Relaxed crystal structures

YSi2 (P6/mmm), relaxed in rev-vdW-DF2:
{"group": "P6/mmm", "cell": {"a": 4.097, "c": 3.926}, "sites": [["Y", "1a", 0, 0, 0], ["Si", "2d", "1/3", "2/3", 0.5]]}

YSnSi (Cmcm), relaxed in rev-vdW-DF2:
{"group": "Cmcm", "cell": {"a": 4.266, "b": 16.29, "c": 3.947}, "sites": [["Y", "4c", 0, 0.0942, 0.25], ["Si", "4c", 0, 0.4535, 0.25], ["Sn", "4c", 0, 0.7421, 0.25]]}

YSn2 (Cmcm), relaxed in rev-vdW-DF2:
{"group": "Cmcm", "cell": {"a": 4.408, "b": 16.349, "c": 4.331}, "sites": [["Y", "4c", 0, 0.0984, 0.25], ["Sn", "4c", 0, 0.4367, 0.25], ["Sn", "4c", 0, 0.7484, 0.25]]}

YGeSi (Cmcm), relaxed in rev-vdW-DF2:
{"group": "Cmcm", "cell": {"a": 3.999, "b": 16.171, "c": 3.824}, "sites": [["Y", "4c", 0, 0.1033, 0.25], ["Si", "4c", 0, 0.455, 0.25], ["Ge", "4c", 0, 0.7458, 0.25]]}

YHF (P4/nmm), relaxed in rev-vdW-DF2:
{"group": "P4/nmm", "origin": 2, "cell": {"a": 3.663, "c": 5.63}, "sites": [["Y", "2c", 0.25, 0.25, 0.2263], ["H", "2a", 0.75, 0.25, 0], ["F", "2b", 0.75, 0.25, 0.5]]}

YSnGe (Cmcm), relaxed in rev-vdW-DF2:
{"group": "Cmcm", "cell": {"a": 4.271, "b": 16.36, "c": 4.045}, "sites": [["Y", "4c", 0, 0.0948, 0.25], ["Ge", "4c", 0, 0.4469, 0.25], ["Sn", "4c", 0, 0.7443, 0.25]]}

Y3AlN2 (P63/mmc), relaxed in rev-vdW-DF2:
{"group": "P6_3/mmc", "cell": {"a": 3.469, "c": 21.022}, "sites": [["Y", "2a", 0, 0, 0], ["Y", "4f", "1/3", "2/3", 0.13], ["Al", "2b", 0, 0, 0.25], ["N", "4f", "1/3", "2/3", 0.5691]]}

Y3InN2 (P63/mmc), relaxed in rev-vdW-DF2:
{"group": "P6_3/mmc", "cell": {"a": 3.489, "c": 21.381}, "sites": [["Y", "2a", 0, 0, 0], ["Y", "4f", "1/3", "2/3", 0.1269], ["In", "2b", 0, 0, 0.25], ["N", "4f", "1/3", "2/3", 0.5681]]}
